Relaxed surfaces of IrCu3Ni4Co4 (P-3m1)

Miller indices refer to the conventional cell with roughly a = 5.0 Å, c = 12.3 Å. A slab's termination, or an adsorbate's site, needn't be the most stable one. Unless it was free, the lattice is the bulk crystal's, which may come from another functional.

A (0001) slab (8 Co, 6 Cu, 2 Ir and 8 Ni atoms, net moment 20.2 μB), relaxed in RPBE:
24
Lattice="5.116 0 0 -2.558 4.4306 0 0 0 24.6694" pbc="T T F"
Cu 1.287 0.743 7.122
Cu 3.829 0.743 7.122
Cu 2.558 2.945 7.122
Ir 0 2.954 7.261
Ni 0 0 9.281
Ni -1.277 2.216 9.309
Ni 1.277 2.216 9.309
Ni 0 4.429 9.309
Co 0 1.466 11.329
Co 2.558 1.477 11.346
Co -1.288 3.698 11.329
Co 1.288 3.698 11.329
Co 1.27 0.733 13.341
Co 3.846 0.733 13.341
Co 0 2.954 13.323
Co 2.558 2.964 13.341
Ni 0 0 15.389
Ni 2.558 0.002 15.36
Ni 1.281 2.214 15.36
Ni 3.835 2.214 15.36
Ir 2.558 1.477 17.409
Cu 0 1.486 17.547
Cu -1.271 3.688 17.547
Cu 1.271 3.688 17.547

A (0001) slab with C added as an adsorbate (1 C, 8 Co, 6 Cu, 2 Ir and 8 Ni atoms, net moment 19.7 μB), relaxed in RPBE with the first 16 atoms held:
25
Lattice="5.116 0 0 -2.558 4.4306 0 0 0 24.6694" pbc="T T F"
Cu 1.287 0.743 5.872
Cu 3.829 0.743 5.872
Cu 2.558 2.945 5.872
Ir 0 2.954 6.011
Ni 0 0 8.031
Ni -1.277 2.216 8.059
Ni 1.277 2.216 8.059
Ni 0 4.429 8.059
Co 0 1.466 10.079
Co 2.558 1.477 10.096
Co -1.288 3.698 10.079
Co 1.288 3.698 10.079
Co 1.27 0.733 12.091
Co 3.846 0.733 12.091
Co 0 2.954 12.073
Co 2.558 2.964 12.091
Ni 2.54 0.004 14.097
Ni -1.257 2.228 14.137
Ni 1.274 2.198 14.097
Ni 2.554 4.428 14.139
Ir 2.424 1.4 16.236
Cu 1.168 3.628 16.185
Cu -0.17 1.404 16.438
Cu -1.428 3.581 16.438
C 1.371 0.792 17.541

A (0001) slab with C added as an adsorbate (1 C, 8 Co, 6 Cu, 2 Ir and 8 Ni atoms, net moment 19.7 μB), relaxed in RPBE with the first 16 atoms held:
25
Lattice="5.116 0 0 -2.558 4.4306 0 0 0 24.6694" pbc="T T F"
Cu 1.287 0.743 5.872
Cu 3.829 0.743 5.872
Cu 2.558 2.945 5.872
Ir 0 2.954 6.011
Ni 0 0 8.031
Ni -1.277 2.216 8.059
Ni 1.277 2.216 8.059
Ni 0 4.429 8.059
Co 0 1.466 10.079
Co 2.558 1.477 10.096
Co -1.288 3.698 10.079
Co 1.288 3.698 10.079
Co 1.27 0.733 12.091
Co 3.846 0.733 12.091
Co 0 2.954 12.073
Co 2.558 2.964 12.091
Ni -1.277 2.235 14.109
Ni 1.28 2.215 14.093
Ni -0.016 4.418 14.109
Ni 5.088 0.016 14.175
Ir 2.618 1.442 16.219
Cu -1.225 3.661 16.215
Cu 0.008 1.455 16.424
Cu 1.302 3.696 16.424
C 1.564 2.051 17.518
